Relaxed surfaces of InSbSe (C2/m)

Miller indices refer to the conventional cell with roughly a = 12.6 Å, b = 4.1 Å, c = 8.1 Å, beta = 112.5°. A slab's termination, or an adsorbate's site, needn't be the most stable one. Unless it was free, the lattice is the bulk crystal's, which may come from another functional.

A (100) slab (6 In, 6 Sb and 6 Se atoms), relaxed in r2SCAN+rVV10:
18
Lattice="4.0707 0 0 0 7.9197 0 0 0 29.309" pbc="T T F"
Se 0 6.884 7.2
Sb 2.035 2.626 7.898
In 2.035 5.412 8.043
In 0 7.824 9.734
Sb 0 2.692 9.926
Se 2.035 6.342 10.597
Se 2.035 1.511 12.965
Sb 0 5.149 13.635
In 0 0.01 13.798
In 2.035 2.452 15.511
Sb 2.035 5.232 15.674
Se 0 0.951 16.344
Se 0 4.039 18.712
Sb 2.035 7.689 19.383
In 2.035 2.557 19.575
In 0 4.969 21.266
Sb 0 7.755 21.411
Se 2.035 3.497 22.109
